Relaxed structures from a DFT study of one NH3 molecule in amorphous SiO2

They can include metastable forms, forms that only their symmetry keeps from distorting, and reference structures, such as a clean host or a free molecule. Many lattices were held, and may come from another functional. Learned potentials proposed many of the starting structures, and made any amorphous part.

A cell of the film with one added NH3 (3 H, 1 N, 72 O and 36 Si atoms), relaxed in r2SCAN+rVV10:
112
Lattice="11.881 -0.0598 -0.2969 -0.0683 11.3876 -0.4657 -0.3172 -0.477 11.2424" pbc="T T T"
O 5.311 3.604 -0.192
O 8.315 9.562 -0.219
O 4.2 1.321 -0.082
Si 11.062 4.551 -0.136
Si 7.262 6.041 -0.1
H 4.987 10.192 -0.107
Si 2.957 0.289 0.23
Si 1.142 2.633 0.255
O 2.201 3.863 0.633
O 8.224 7.14 0.565
N 4.328 10.523 0.601
O 8.54 0.696 0.878
O 9.924 4.015 0.902
Si 8.775 8.584 0.982
O 11.569 10.84 1.013
O 0.207 5.457 1.098
H 3.965 9.722 1.123
O 6.785 5.143 1.151
O 10.377 8.504 1.204
Si 5.909 3.79 1.293
H 4.85 11.086 1.277
Si 1.719 5.111 1.566
O 2.55 6.506 1.585
O 2.287 0.219 1.743
O 0.472 2.137 1.669
O 1.12 8.709 1.664
Si 11.608 9.387 1.739
O 6.695 2.439 1.759
Si 0.806 0.674 2.238
Si 7.847 1.361 2.162
O 4.83 4.163 2.446
O 8.198 9.14 2.381
Si 9.78 3.645 2.491
Si 2.133 7.786 2.512
O 9.077 2.205 2.799
O 3.465 8.614 2.921
O 7.19 0.156 3.084
O 1.687 4.66 3.103
O 8.805 4.789 3.09
O 11.15 3.644 3.346
Si 7.231 10.036 3.301
O 5.857 9.162 3.405
O 11.605 9.671 3.364
O 4.761 6.538 3.712
O 0.7 0.77 3.839
Si 5.004 4.931 3.871
O 1.391 7.423 3.895
Si 4.685 8.158 3.911
Si 0.648 4.233 4.259
O 6.519 4.853 4.413
Si 8.112 4.834 4.538
Si 0.295 11.019 4.473
O 7.8 10.171 4.797
O 4.044 4.112 4.882
O 1.507 3.163 5.091
O 0.352 5.497 5.238
O 8.74 6.093 5.334
O 1.699 10.848 5.298
O 8.474 3.513 5.374
Si 1.152 6.89 5.394
O 4.46 8.378 5.51
O 11.15 0.107 5.714
Si 2.985 3.253 5.754
O 3.379 1.683 6.026
O 2.592 6.639 6.107
Si 7.864 10.98 6.188
O 8.346 1.107 6.318
O 0.293 7.929 6.285
O 10.515 2.521 6.649
Si 8.892 2.583 6.597
Si 2.355 0.635 6.746
Si 3.72 7.611 6.75
Si 11.398 1.201 6.914
Si 9.252 6.163 6.863
O 6.403 11.016 6.896
O 2.87 4.04 7.144
O 9.8 7.645 7.144
O 10.494 5.155 7.241
O 8.942 10.299 7.178
O 1.103 1.532 7.29
Si 11.375 7.978 7.397
O 4.786 6.84 7.701
O 2.896 8.661 7.66
O 8.002 5.794 7.811
O 3.04 -0.088 7.996
O 8.191 3.141 7.958
O 11.38 9.478 7.97
Si 10.19 10.563 8.182
O 10.884 0.616 8.322
O 5.829 4.492 8.327
Si 7.451 4.452 8.536
Si 11.479 5.327 8.542
Si 3.215 10.008 8.467
Si 2.519 4.112 8.702
O 0.074 6.952 8.768
O 4.809 10.08 8.795
Si 5.949 -0.149 8.876
O 0.938 4.465 8.882
Si 4.938 5.747 8.904
O 5.33 1.344 9.073
O 3.439 5.299 9.332
O 3.024 2.715 9.362
O 9.675 10.577 9.706
O 10.496 5.039 9.821
O 2.39 10.035 9.845
O 7.178 -0.378 9.873
Si 4.274 2.014 10.124
O 7.737 4.574 10.125
O 5.742 6.261 10.246
O 11.462 2.777 10.43
Si 8.244 10.57 10.441
O 1.451 0.87 10.809

A cell of the film with one added NH3 (3 H, 1 N, 72 O and 36 Si atoms), relaxed in r2SCAN+rVV10:
112
Lattice="11.881 -0.0598 -0.2969 -0.0683 11.3876 -0.4657 -0.3172 -0.477 11.2424" pbc="T T T"
O 4.058 1.268 -0.151
O 5.237 3.573 -0.158
O 8.423 9.569 -0.234
Si 2.668 0.453 -0.06
Si 10.972 4.69 -0.081
Si 7.218 6.113 -0.041
Si 0.971 2.696 0.222
O 2.089 3.864 0.583
O 8.116 7.221 0.678
O 8.71 0.742 0.822
O 9.828 4.186 0.952
O 11.55 10.777 1.037
Si 8.716 8.662 1.077
O 6.687 5.186 1.167
O 0.172 5.5 1.169
Si 5.928 3.768 1.285
O 10.32 8.459 1.332
O 2.274 0.152 1.482
O 0.458 2.048 1.629
O 6.822 2.465 1.607
Si 1.694 5.118 1.564
O 2.551 6.491 1.553
O 1.101 8.682 1.687
Si 11.58 9.33 1.794
Si 7.942 1.379 2.084
Si 0.844 0.58 2.165
O 8.139 9.36 2.382
Si 9.743 3.722 2.519
O 4.881 3.993 2.504
Si 2.164 7.778 2.495
O 9.119 2.252 2.783
O 3.499 8.586 2.93
O 7.254 0.249 3.001
O 1.724 4.612 3.087
O 8.751 4.813 3.173
O 11.153 3.701 3.305
Si 7.012 10.137 3.334
O 6.023 8.758 3.354
O 11.632 9.653 3.409
H 4.544 10.984 3.408
O 4.591 6.382 3.693
O 0.956 0.641 3.764
Si 4.976 4.823 3.896
O 1.427 7.377 3.877
Si 4.715 7.995 3.861
N 5.335 11.064 4.054
Si 0.662 4.217 4.24
O 6.47 4.887 4.495
Si 0.365 11.01 4.453
Si 8.065 4.848 4.62
H 5.545 0.673 4.69
O 7.756 10.223 4.788
O 4.035 3.992 4.91
H 5.048 10.645 4.944
O 1.473 3.093 5.062
O 0.4 5.463 5.245
O 8.4 3.512 5.447
O 8.722 6.093 5.412
Si 1.191 6.863 5.379
O 1.702 10.81 5.378
O 4.506 8.301 5.467
O 11.199 0.232 5.59
Si 2.932 3.197 5.768
O 3.364 1.64 6.058
O 2.617 6.61 6.115
Si 7.873 10.974 6.189
O 0.326 7.912 6.251
O 8.364 1.123 6.423
O 10.528 2.581 6.63
Si 8.899 2.61 6.663
Si 3.768 7.569 6.726
Si 2.346 0.61 6.811
Si 11.399 1.248 6.859
Si 9.267 6.187 6.924
O 6.407 11.018 6.914
O 2.773 4.015 7.134
O 8.955 10.251 7.144
O 9.848 7.662 7.167
O 1.109 1.529 7.336
O 10.514 5.178 7.293
Si 11.429 7.992 7.368
O 2.972 8.646 7.637
O 4.824 6.799 7.682
O 8.032 5.838 7.896
O 11.448 9.515 7.883
O 3.083 -0.097 8.039
O 8.26 3.188 8.049
Si 10.215 10.553 8.118
O 10.844 0.626 8.232
O 5.871 4.481 8.376
Si 3.298 9.97 8.466
Si 7.491 4.49 8.617
Si 11.505 5.381 8.583
Si 2.504 4.104 8.707
O 0.149 6.987 8.75
O 4.869 10.055 8.823
Si 6.007 -0.17 8.92
Si 4.955 5.737 8.913
O 0.931 4.467 8.959
O 5.367 1.315 9.136
O 3.038 2.696 9.327
O 3.448 5.282 9.306
O 9.765 10.558 9.656
O 2.396 10.031 9.813
O 7.271 -0.381 9.862
O 10.51 5.194 9.875
Si 4.264 1.991 10.121
O 7.745 4.65 10.208
O 5.717 6.288 10.254
Si 8.348 10.567 10.428
O 11.266 2.857 10.487
O 1.216 0.989 10.588

A cell of the film with one added NH3 (3 H, 1 N, 72 O and 36 Si atoms), relaxed in r2SCAN+rVV10:
112
Lattice="11.881 -0.0598 -0.2969 -0.0683 11.3876 -0.4657 -0.3172 -0.477 11.2424" pbc="T T T"
O 8.569 9.488 -0.28
O 4.05 1.252 -0.152
Si 2.642 0.462 -0.078
O 5.242 3.541 -0.132
Si 10.972 4.702 -0.093
Si 7.251 6.038 -0.06
H 5.55 9.217 -0.102
Si 0.954 2.706 0.198
H 5.333 10.805 0.177
O 2.078 3.86 0.59
O 8.181 7.138 0.639
N 5.552 9.922 0.637
O 8.545 0.619 0.929
O 9.843 4.168 0.945
Si 8.819 8.562 1.012
O 11.529 10.748 1.012
O 0.176 5.52 1.148
O 6.753 5.109 1.158
H 4.762 9.712 1.248
Si 5.896 3.75 1.327
O 10.41 8.367 1.308
O 2.228 0.162 1.456
O 0.395 2.041 1.578
Si 1.689 5.121 1.565
O 2.573 6.481 1.58
O 6.695 2.401 1.74
O 1.157 8.692 1.671
Si 11.623 9.307 1.774
Si 0.796 0.584 2.134
Si 7.848 1.339 2.183
O 8.257 9.217 2.367
Si 9.735 3.7 2.511
O 4.839 4.117 2.499
Si 2.192 7.781 2.505
O 9.067 2.244 2.766
O 3.514 8.611 2.926
O 1.686 4.62 3.086
O 7.229 0.213 3.194
O 8.77 4.823 3.154
O 11.137 3.659 3.315
Si 7.244 10.053 3.295
O 11.655 9.651 3.385
O 5.929 9.107 3.482
O 0.879 0.683 3.732
O 4.758 6.52 3.707
Si 4.995 4.923 3.903
O 1.441 7.406 3.886
Si 4.72 8.141 3.924
Si 0.634 4.232 4.247
Si 0.37 11.023 4.427
O 6.493 4.859 4.49
Si 8.086 4.847 4.604
O 7.832 10.175 4.802
O 4.005 4.139 4.91
O 1.476 3.151 5.088
O 0.346 5.505 5.216
O 1.736 10.854 5.309
O 8.452 3.513 5.413
O 8.731 6.1 5.396
Si 1.16 6.89 5.382
O 4.466 8.34 5.524
O 11.208 0.203 5.597
Si 2.952 3.265 5.764
O 3.39 1.708 6.031
O 2.581 6.613 6.124
Si 7.893 10.974 6.188
O 0.3 7.944 6.261
O 8.397 1.107 6.365
Si 8.917 2.593 6.625
O 10.546 2.569 6.62
Si 2.383 0.647 6.748
Si 11.426 1.24 6.848
Si 3.723 7.575 6.753
Si 9.267 6.179 6.914
O 6.441 11.025 6.917
O 2.801 4.048 7.154
O 9.831 7.658 7.178
O 8.963 10.278 7.179
O 1.132 1.542 7.294
O 10.515 5.173 7.287
Si 11.408 8.004 7.389
O 4.781 6.809 7.717
O 2.901 8.641 7.651
O 8.021 5.811 7.867
O 3.078 -0.082 7.992
O 8.239 3.157 7.998
O 11.409 9.506 7.967
O 10.892 0.633 8.235
Si 10.211 10.594 8.162
O 5.853 4.476 8.36
Si 3.259 9.988 8.426
Si 7.478 4.457 8.574
Si 11.504 5.381 8.579
Si 2.51 4.105 8.723
O 0.146 6.985 8.746
O 4.835 10.039 8.768
Si 5.999 -0.196 8.906
Si 4.947 5.726 8.925
O 0.933 4.47 8.963
O 5.378 1.295 9.152
O 3.051 2.694 9.333
O 3.45 5.272 9.354
O 7.14 10.914 9.443
O 9.726 10.703 9.691
O 2.366 10.054 9.779
O 10.499 5.212 9.868
Si 4.269 1.976 10.126
O 7.751 4.585 10.165
O 5.74 6.252 10.267
O 11.266 2.883 10.451
Si 8.314 10.537 10.462
O 1.214 1.014 10.558

A cell of the film with one added NH3 (3 H, 1 N, 72 O and 36 Si atoms), relaxed in r2SCAN+rVV10:
112
Lattice="11.881 -0.0598 -0.2969 -0.0683 11.3876 -0.4657 -0.3172 -0.477 11.2424" pbc="T T T"
H 11.702 7.855 -0.592
N 11.702 8.868 -0.477
O 8.691 9.494 -0.206
Si 2.669 0.49 -0.059
O 4.096 1.233 -0.144
O 5.301 3.517 -0.127
Si 11.049 4.747 -0.102
Si 7.312 6.012 -0.078
Si 1.018 2.756 0.199
O 2.147 3.908 0.572
O 8.264 7.111 0.588
O 8.491 0.651 0.864
O 9.926 4.218 0.941
O 11.515 10.889 1.017
O 0.263 5.589 1.113
Si 8.849 8.521 1.083
O 6.813 5.104 1.151
Si 5.925 3.77 1.339
O 2.235 0.204 1.467
Si 11.701 9.307 1.498
O 0.46 2.135 1.594
Si 1.763 5.154 1.571
O 2.672 6.489 1.615
O 10.373 8.346 1.56
O 1.329 8.738 1.672
O 6.713 2.433 1.81
Si 0.816 0.667 2.165
Si 7.877 1.359 2.17
O 8.072 9.15 2.328
Si 9.788 3.705 2.491
O 4.855 4.19 2.48
Si 2.274 7.798 2.535
O 9.139 2.231 2.702
O 3.564 8.623 3.009
O 1.704 4.616 3.076
O 8.787 4.796 3.131
O 7.274 0.209 3.171
O 11.165 3.667 3.331
Si 7.255 10.076 3.341
O -0.086 9.725 3.497
O 5.897 9.23 3.581
O 0.924 0.771 3.757
O 4.859 6.559 3.787
Si 5.033 4.946 3.913
O 1.482 7.36 3.867
Si 4.754 8.181 4.008
Si 0.667 4.236 4.252
Si 0.437 10.975 4.339
O 6.527 4.799 4.49
Si 8.119 4.798 4.586
O 7.924 10.174 4.802
O 4.031 4.146 4.894
O 1.514 3.168 5.101
O 0.369 5.504 5.227
O 1.806 10.819 5.243
O 8.5 3.455 5.374
O 8.761 6.047 5.386
Si 1.193 6.886 5.362
O 11.27 0.104 5.564
O 4.488 8.361 5.606
Si 2.998 3.252 5.754
O 3.437 1.691 6.001
O 2.598 6.611 6.136
O 0.328 7.974 6.199
Si 7.919 10.946 6.206
O 8.409 1.081 6.403
O 10.594 2.503 6.561
Si 8.969 2.561 6.605
Si 2.433 0.605 6.692
Si 11.478 1.172 6.784
Si 3.729 7.561 6.799
Si 9.301 6.135 6.898
O 6.456 10.96 6.915
O 9.874 7.613 7.149
O 1.178 1.494 7.245
O 2.884 4.023 7.155
O 8.99 10.236 7.184
O 10.54 5.114 7.27
Si 11.446 7.982 7.324
O 4.799 6.779 7.735
O 2.888 8.598 7.718
O 8.061 5.799 7.869
O 3.111 -0.123 7.954
O 8.309 3.155 7.973
O 11.428 9.462 7.967
Si 10.245 10.578 8.136
O 10.941 0.598 8.193
O 5.9 4.448 8.352
Si 3.255 9.976 8.438
Si 11.568 5.339 8.522
Si 7.524 4.434 8.563
O 0.221 6.939 8.642
Si 2.575 4.063 8.718
O 4.827 10.008 8.793
Si 6.019 -0.266 8.912
O 0.99 4.428 8.928
Si 4.99 5.693 8.932
O 5.452 1.244 9.18
O 3.123 2.654 9.324
O 3.498 5.23 9.373
O 7.179 10.774 9.406
O 9.763 10.683 9.674
O 2.342 10.079 9.785
O 10.59 5.264 9.852
Si 4.335 1.943 10.135
O 7.812 4.549 10.152
O 5.798 6.217 10.258
H 10.576 8.766 10.274
O 11.33 2.928 10.439
Si 8.349 10.519 10.458
O 1.257 1.054 10.563
H 0.338 8.801 10.588

A cell of the film with one added NH3 (3 H, 1 N, 72 O and 36 Si atoms), relaxed in r2SCAN+rVV10:
112
Lattice="11.881 -0.0598 -0.2969 -0.0683 11.3876 -0.4657 -0.3172 -0.477 11.2424" pbc="T T T"
H 2.776 8.468 -0.208
O 8.447 9.479 -0.237
O 5.083 3.529 -0.125
Si 10.872 4.765 -0.121
Si 7.15 6.049 -0.065
Si 0.762 2.697 0.132
O 1.922 3.793 0.548
H 4.182 7.933 0.465
N 3.348 8.498 0.638
O 8.044 7.144 0.682
H 3.636 9.466 0.776
O 8.497 0.633 0.853
O 9.738 4.248 0.928
Si 8.742 8.541 1.04
O 11.341 10.702 1.016
O 6.642 5.089 1.115
O 0.099 5.525 1.129
O 2.02 0.129 1.334
Si 5.79 3.734 1.307
O 10.315 8.302 1.336
O 0.172 1.992 1.48
O 2.547 6.346 1.546
Si 1.591 5.056 1.554
O 1.039 8.696 1.57
O 6.614 2.387 1.673
Si 11.532 9.259 1.776
Si 0.607 0.555 2.062
Si 7.784 1.343 2.106
Si 2.258 7.835 2.247
O 8.193 9.227 2.385
Si 9.614 3.73 2.477
O 4.771 4.098 2.509
O 8.995 2.243 2.697
O 1.568 4.48 3.043
O 7.143 0.192 3.085
O 8.566 4.782 3.112
O 3.371 8.645 3.151
O 10.986 3.718 3.328
Si 7.171 10.075 3.287
O 5.837 9.147 3.357
O 11.606 9.638 3.376
O 4.771 6.549 3.643
O 1.352 7.34 3.619
O 0.769 0.687 3.653
Si 4.895 4.943 3.893
Si 4.682 8.161 3.941
Si 0.512 4.25 4.235
Si 0.305 11.038 4.378
O 6.353 4.797 4.567
Si 7.951 4.783 4.592
O 7.697 10.222 4.798
O 3.828 4.221 4.867
O 1.314 3.177 5.137
O 0.306 5.57 5.152
Si 1.147 6.961 5.155
O 1.681 10.917 5.25
O 8.364 3.438 5.36
O 8.631 6.029 5.359
O 11.14 0.212 5.554
O 4.615 8.334 5.563
Si 2.813 3.337 5.754
O 2.585 6.72 5.907
O 3.289 1.792 6.022
O 0.312 8.002 6.103
Si 7.772 10.967 6.215
O 8.294 1.1 6.448
Si 8.833 2.591 6.626
O 10.459 2.557 6.613
Si 2.308 0.693 6.715
Si 3.693 7.6 6.686
Si 11.336 1.225 6.828
Si 9.204 6.171 6.854
O 6.316 11.002 6.933
O 9.822 7.641 6.996
O 2.7 4.139 7.142
Si 11.396 7.999 7.216
O 8.849 10.216 7.155
O 1.04 1.528 7.311
O 10.42 5.147 7.27
O 2.841 8.671 7.556
O 4.653 6.805 7.727
O 7.959 5.884 7.848
O 11.35 9.486 7.842
O 3.053 -0.052 7.924
O 8.166 3.227 7.971
Si 10.128 10.531 8.098
O 10.764 0.594 8.191
O 5.786 4.517 8.356
Si 3.169 10.009 8.358
Si 11.43 5.404 8.535
Si 7.413 4.527 8.55
O 0.115 6.983 8.597
Si 2.416 4.119 8.714
O 4.717 10.038 8.814
Si 5.9 -0.218 8.933
Si 4.846 5.734 8.93
O 0.842 4.473 8.968
O 5.307 1.28 9.197
O 2.969 2.69 9.266
O 3.36 5.265 9.385
O 7.075 10.856 9.415
O 9.669 10.585 9.643
O 2.199 10.07 9.665
O 10.447 5.305 9.851
Si 4.148 1.964 10.111
O 7.688 4.655 10.141
O 5.622 6.267 10.284
O 11.095 2.925 10.4
Si 8.26 10.499 10.428
O 1.022 1.028 10.454
O 3.549 0.767 11.033
Si 2.131 0.003 11.056
